Relaxed point defects in Hf5Ge4 (Pnma)

Each is one defect in a periodic cell, named by the atoms that it adds and removes. Nearby atoms may have rearranged, and its site needn't be the most stable one. Unless it was free, the lattice is the bulk crystal's, which may come from another functional.

One interstitial Kr atom (Ge32Hf40Kr), relaxed in r2SCAN with the lattice free:
73
Lattice="7.0454 0.0561 7.1033 -6.8554 13.4556 -0.0821 -13.7618 26.7975 14.0928" pbc="T T T"
Kr -3.63 7.184 0.507
Ge -1.241 3.35 1.071
Hf -5.83 11.789 1.107
Hf -6.748 14.725 2.237
Hf -2.151 8.434 2.335
Ge -4.728 12.906 3.241
Hf -4.591 10.049 3.445
Ge -2.163 6.136 3.717
Ge -6.504 16.805 4.295
Ge -2.065 10.109 4.516
Hf -4.38 15.128 4.671
Hf 0.03 8.011 4.754
Hf -10.349 21.44 5.696
Hf -3.446 12.172 5.774
Hf -8.076 18.414 5.795
Ge 3.883 3.409 6.27
Ge -5.456 13.982 6.814
Ge 0.959 6.028 6.886
Hf -1.087 10.099 7.007
Hf -5.624 16.765 7.075
Ge -1.185 12.952 7.239
Ge -8.187 20.684 7.214
Ge -10.539 23.557 7.754
Ge -8.179 16.762 8.107
Hf -12.699 25.218 8.143
Hf 1.086 8.404 8.252
Hf -3.177 14.776 8.267
Hf 3.534 4.924 8.604
Hf -2.313 11.862 9.33
Hf -13.678 28.097 9.271
Hf -6.811 18.877 9.396
Hf -9.167 21.848 9.364
Ge -4.764 16.572 9.665
Ge -0.194 10.168 9.759
Ge -11.617 26.318 10.292
Ge -4.632 20.717 10.367
Hf -11.47 23.548 10.507
Hf -2.097 16.75 10.618
Ge -1.964 14 10.832
Ge -9.045 19.585 10.864
Ge -13.399 30.208 11.393
Ge -8.851 23.749 11.47
Hf -6.819 21.505 11.727
Hf -4.383 18.454 11.774
Hf -11.285 28.462 11.788
Hf 0.086 12.217 11.854
Hf -10.129 21.719 12.446
Hf -10.388 25.574 12.861
Hf -14.791 31.91 12.936
Hf -0.863 15.11 12.974
Ge -5.388 23.577 13.01
Ge -3.041 16.744 13.38
Ge -5.437 19.622 13.896
Ge -12.382 27.373 13.897
Hf -7.951 23.557 14.051
Hf -12.487 30.229 14.123
Ge -14.583 34.273 14.169
Ge -8.108 26.359 14.324
Ge -17.434 37.003 14.813
Hf -5.542 21.909 15.283
Hf -3.24 18.888 15.431
Hf -10.123 28.156 15.366
Hf -13.609 32.307 16.355
Hf -9.185 25.205 16.47
Ge -11.506 30.239 16.635
Ge -7.04 23.551 16.834
Ge -11.444 34.164 17.336
Hf -8.969 30.255 17.655
Ge -8.847 27.411 17.9
Hf -6.805 25.581 18.912
Hf -11.34 31.954 18.853
Hf -7.734 28.525 20.008
Ge -12.287 36.902 20.06
